Relaxed structures: Im-3m Fe(110) on C2/c BeP2(11-1)

11 cells of Fe(110) on 1 of BeP2(11-1), with [1-12] along [1-10]; the film is strained by +4.7% and −1.9% in the plane and −1.5% along its normal. The learned potential PET-MAD placed the film on the substrate, for up to three pairs of terminations. DFT then relaxed up to 6 Å on each side of the interface, with the rest of the substrate held and the rest of the film rigid, and the same atoms of each slab alone.

The interface (32 Be, 66 Fe and 64 P atoms), relaxed in r2SCAN+rVV10:
162
Lattice="7.0808 0 0 1.7658 9.1928 0 0 0 48" pbc="T T F"
P 1.739 4.027 7.461
P 3.469 7.071 7.46
P 7.106 7.099 7.467
Be 5.292 4.128 8.064
Be 3.501 0.932 8.154
Be 7.073 0.927 8.152
Be 1.745 6.035 8.331
P 5.293 6.181 8.294
P 3.48 3.045 8.364
P 7.097 3.03 8.372
P 3.515 9.047 8.362
P 7.053 9.081 8.379
P 1.749 6.077 10.485
Be 5.301 6.108 10.46
P 7.097 3.016 10.603
P 3.505 3.058 10.59
P 3.511 9.157 10.615
P 7.094 9.173 10.621
Be 5.279 2.079 11.235
Be 1.784 2.047 11.269
P 3.555 5.124 11.31
P 7.039 5.095 11.316
Be 1.755 8.046 11.308
P 5.307 8.082 11.294
P 1.733 2.005 13.43
P 5.339 2.023 13.42
Be 5.305 8.224 13.428
Be 3.51 5.045 13.489
Be 7.092 5.029 13.502
P 1.753 8.181 13.454
P 3.56 7.128 14.137
P 3.541 1.017 14.182
Be 7.072 0.971 14.226
P 1.775 4.064 14.188
P 5.287 4.091 14.169
P 7.04 7.112 14.151
Be 3.538 1.037 16.295
P 7.069 0.992 16.339
P 3.52 7.138 16.333
P 1.735 4.074 16.384
P 5.336 4.089 16.37
P 7.089 7.11 16.352
Be 1.785 6.157 17.032
Be 5.284 6.173 17.019
P 1.796 0.003 17.091
P 3.542 3.021 17.067
Be 7.071 2.977 17.093
P 7.037 9.178 17.101
Be 3.54 3.126 19.205
P 7.069 3.082 19.231
P 1.733 6.1 19.207
P 5.339 6.117 19.197
Be 3.511 9.139 19.266
Be 7.093 9.123 19.279
P 1.795 2.029 19.914
P 5.274 2.014 19.928
P 5.288 8.185 19.946
P 3.542 5.111 19.959
Be 7.072 5.065 20.004
P 1.776 8.158 19.965
P 1.755 2.039 22.11
P 5.323 2.012 22.129
Be 3.539 5.132 22.072
P 7.07 5.086 22.116
P 5.337 8.183 22.147
P 1.736 8.168 22.161
Be 3.519 1.074 22.796
Be 7.1 1.058 22.809
P 3.542 7.115 22.844
P 1.797 4.098 22.868
P 5.272 4.08 22.878
Be 7.071 7.072 22.87
P 3.584 1.014 24.979
P 7.063 0.99 25.01
Be 1.724 4.035 25.037
Be 5.33 4.045 25.043
Be 3.592 7.199 24.999
P 7.008 7.159 25.018
P 1.784 6.131 25.596
P 3.52 3.092 25.671
P 7.063 3.051 25.739
P 5.279 6.065 25.744
P 1.802 0 25.783
Be 7.076 9.152 25.771
P 1.678 6.081 27.79
Be 1.794 0.003 27.913
P 3.532 3.043 27.88
P 6.973 3.076 27.984
P 7.115 9.146 27.959
Be 7.141 5.107 28.65
Be 5.229 1.967 28.715
P 1.718 2.052 28.686
Be 3.219 4.982 28.698
P 1.875 8.081 28.658
P 5.299 8.226 28.837
P 5.152 5.918 28.947
Fe 4.3 0.389 30.64
Fe 1.508 6.184 30.575
Fe 6.487 2.06 30.739
Fe 4.077 2.91 30.672
Fe 1.652 3.702 30.657
Fe 6.313 4.547 30.714
Fe 3.731 7.88 30.703
Fe 1.835 1.199 30.777
Fe 3.896 5.384 30.834
Fe 6.17 7.039 30.762
Fe 8.423 8.694 30.783
Fe 0.691 0.377 32.745
Fe 5.359 1.204 32.699
Fe 2.969 2.046 32.721
Fe 7.624 2.883 32.714
Fe 5.2 3.709 32.718
Fe 2.767 4.534 32.721
Fe 7.476 5.391 32.691
Fe 2.62 7.05 32.702
Fe 7.284 7.889 32.727
Fe 4.869 8.726 32.694
Fe 5.058 6.221 32.758
Fe 4.237 0.37 34.734
Fe 1.827 1.209 34.743
Fe 6.49 2.042 34.739
Fe 4.079 2.872 34.744
Fe 1.662 3.709 34.745
Fe 6.334 4.546 34.733
Fe 3.91 5.375 34.745
Fe 1.5 6.215 34.734
Fe 3.751 7.89 34.737
Fe 8.414 8.723 34.746
Fe 6.17 7.057 34.755
Fe 0.699 0.364 36.757
Fe 5.365 1.2 36.757
Fe 2.951 2.036 36.757
Fe 7.618 2.872 36.757
Fe 5.203 3.707 36.757
Fe 2.789 4.543 36.757
Fe 7.455 5.379 36.757
Fe 5.041 6.215 36.757
Fe 2.627 7.05 36.757
Fe 7.293 7.886 36.757
Fe 4.879 8.722 36.757
Fe 4.239 0.364 38.745
Fe 1.825 1.2 38.745
Fe 6.492 2.036 38.745
Fe 4.077 2.872 38.745
Fe 1.663 3.707 38.745
Fe 6.329 4.543 38.745
Fe 3.915 5.379 38.745
Fe 1.501 6.215 38.745
Fe 6.167 7.05 38.745
Fe 3.753 7.886 38.745
Fe 8.419 8.722 38.745
Fe 0.699 0.364 40.733
Fe 5.365 1.2 40.733
Fe 2.951 2.036 40.733
Fe 7.618 2.872 40.733
Fe 5.203 3.707 40.733
Fe 2.789 4.543 40.733
Fe 7.455 5.379 40.733
Fe 5.041 6.215 40.733
Fe 2.627 7.05 40.733
Fe 7.293 7.886 40.733
Fe 4.879 8.722 40.733

The slab of C2/c BeP2(11-1) alone (32 Be and 64 P atoms), relaxed in r2SCAN+rVV10:
96
Lattice="7.0808 0 0 1.7658 9.1928 0 0 0 34.56" pbc="T T F"
P 1.739 4.027 6.589
P 3.469 7.071 6.587
P 7.106 7.099 6.595
Be 5.292 4.128 7.192
Be 3.501 0.932 7.282
Be 7.073 0.927 7.28
P 5.293 6.181 7.422
P 3.48 3.045 7.492
P 7.097 3.03 7.5
Be 1.745 6.035 7.458
P 3.515 9.047 7.49
P 7.053 9.081 7.507
P 1.749 6.077 9.613
Be 5.301 6.108 9.588
P 7.097 3.016 9.731
P 3.505 3.058 9.718
P 3.511 9.157 9.743
P 7.094 9.173 9.749
Be 1.784 2.047 10.397
Be 5.279 2.079 10.363
P 3.555 5.124 10.438
P 7.039 5.095 10.443
Be 1.755 8.046 10.436
P 5.307 8.082 10.422
P 5.339 2.023 12.548
P 1.733 2.005 12.558
Be 3.51 5.045 12.617
Be 7.092 5.029 12.63
P 1.753 8.181 12.582
Be 5.305 8.224 12.556
P 3.541 1.017 13.31
P 1.775 4.064 13.316
P 5.287 4.091 13.297
P 3.56 7.128 13.265
P 7.04 7.112 13.279
Be 7.072 0.971 13.354
Be 3.538 1.037 15.422
P 7.069 0.992 15.467
P 1.735 4.074 15.512
P 5.336 4.089 15.498
P 3.52 7.138 15.461
P 7.089 7.11 15.48
Be 5.284 6.173 16.147
P 1.796 0.003 16.219
P 3.542 3.021 16.195
Be 7.071 2.977 16.221
Be 1.785 6.157 16.16
P 7.037 9.178 16.229
Be 3.54 3.126 18.333
P 1.733 6.1 18.335
P 5.339 6.117 18.325
P 7.069 3.082 18.359
Be 3.511 9.139 18.394
Be 7.093 9.123 18.407
P 1.795 2.029 19.042
P 5.274 2.014 19.056
P 3.542 5.111 19.087
Be 7.072 5.065 19.131
P 1.776 8.158 19.093
P 5.288 8.185 19.074
P 1.755 2.039 21.238
Be 3.539 5.132 21.2
P 7.07 5.086 21.244
P 5.323 2.012 21.257
P 1.736 8.168 21.289
P 5.337 8.183 21.275
Be 3.519 1.074 21.924
Be 7.1 1.058 21.937
P 1.797 4.098 21.996
P 5.272 4.08 22.006
P 3.542 7.115 21.972
Be 7.071 7.072 21.998
P 3.575 0.991 24.108
P 7.048 0.971 24.118
Be 3.543 7.244 24.114
P 7.073 7.193 24.145
Be 1.748 4.037 24.151
Be 5.333 4.016 24.174
P 7.097 3.043 24.833
P 3.524 3.074 24.81
P 1.804 6.114 24.809
P 5.269 6.098 24.804
P 1.778 0.014 24.948
Be 7.072 9.168 24.979
P 3.508 3.07 27.036
P 5.315 6.223 27.044
Be 1.78 0.08 27.094
P 7.119 3.062 27.054
P 1.765 6.253 27.056
P 7.073 9.138 27.138
Be 3.528 5.171 27.275
Be 7.093 5.169 27.274
Be 5.311 1.99 27.372
P 1.78 2.075 27.956
P 1.821 8.227 27.964
P 5.258 8.2 27.964

The strained slab of Im-3m Fe(110) alone (66 Fe atoms), relaxed in r2SCAN+rVV10:
66
Lattice="7.0808 0 0 1.7658 9.1928 0 0 0 23.04" pbc="T T F"
Fe 4.227 0.281 6.538
Fe 1.813 1.116 6.538
Fe 6.479 1.952 6.538
Fe 4.065 2.788 6.538
Fe 1.65 3.623 6.538
Fe 6.317 4.459 6.538
Fe 3.903 5.295 6.538
Fe 1.488 6.13 6.538
Fe 6.155 6.966 6.538
Fe 3.741 7.802 6.538
Fe 8.407 8.638 6.538
Fe 0.686 0.281 8.512
Fe 5.353 1.116 8.512
Fe 2.939 1.952 8.512
Fe 7.605 2.788 8.512
Fe 5.191 3.623 8.512
Fe 2.776 4.459 8.512
Fe 7.443 5.295 8.512
Fe 5.029 6.13 8.512
Fe 2.614 6.966 8.512
Fe 7.281 7.802 8.512
Fe 4.867 8.638 8.512
Fe 4.227 0.281 10.52
Fe 1.813 1.116 10.52
Fe 6.479 1.952 10.52
Fe 4.065 2.788 10.52
Fe 1.65 3.623 10.52
Fe 6.317 4.459 10.52
Fe 3.903 5.295 10.52
Fe 1.488 6.131 10.52
Fe 6.155 6.966 10.52
Fe 3.74 7.802 10.52
Fe 8.407 8.638 10.52
Fe 0.686 0.281 12.514
Fe 5.353 1.116 12.514
Fe 2.939 1.952 12.514
Fe 7.605 2.788 12.514
Fe 5.191 3.623 12.514
Fe 2.777 4.459 12.514
Fe 7.443 5.295 12.514
Fe 5.029 6.131 12.514
Fe 2.614 6.966 12.514
Fe 7.281 7.802 12.514
Fe 4.867 8.638 12.514
Fe 4.227 0.281 14.502
Fe 1.813 1.116 14.502
Fe 6.479 1.952 14.502
Fe 4.065 2.788 14.502
Fe 1.65 3.623 14.502
Fe 6.317 4.459 14.502
Fe 3.903 5.295 14.502
Fe 1.488 6.131 14.502
Fe 6.155 6.966 14.502
Fe 3.74 7.802 14.502
Fe 8.407 8.638 14.502
Fe 0.686 0.281 16.49
Fe 5.353 1.116 16.49
Fe 2.939 1.952 16.49
Fe 7.605 2.788 16.49
Fe 5.191 3.623 16.49
Fe 2.777 4.459 16.49
Fe 7.443 5.295 16.49
Fe 5.029 6.131 16.49
Fe 2.614 6.966 16.49
Fe 7.281 7.802 16.49
Fe 4.867 8.638 16.49
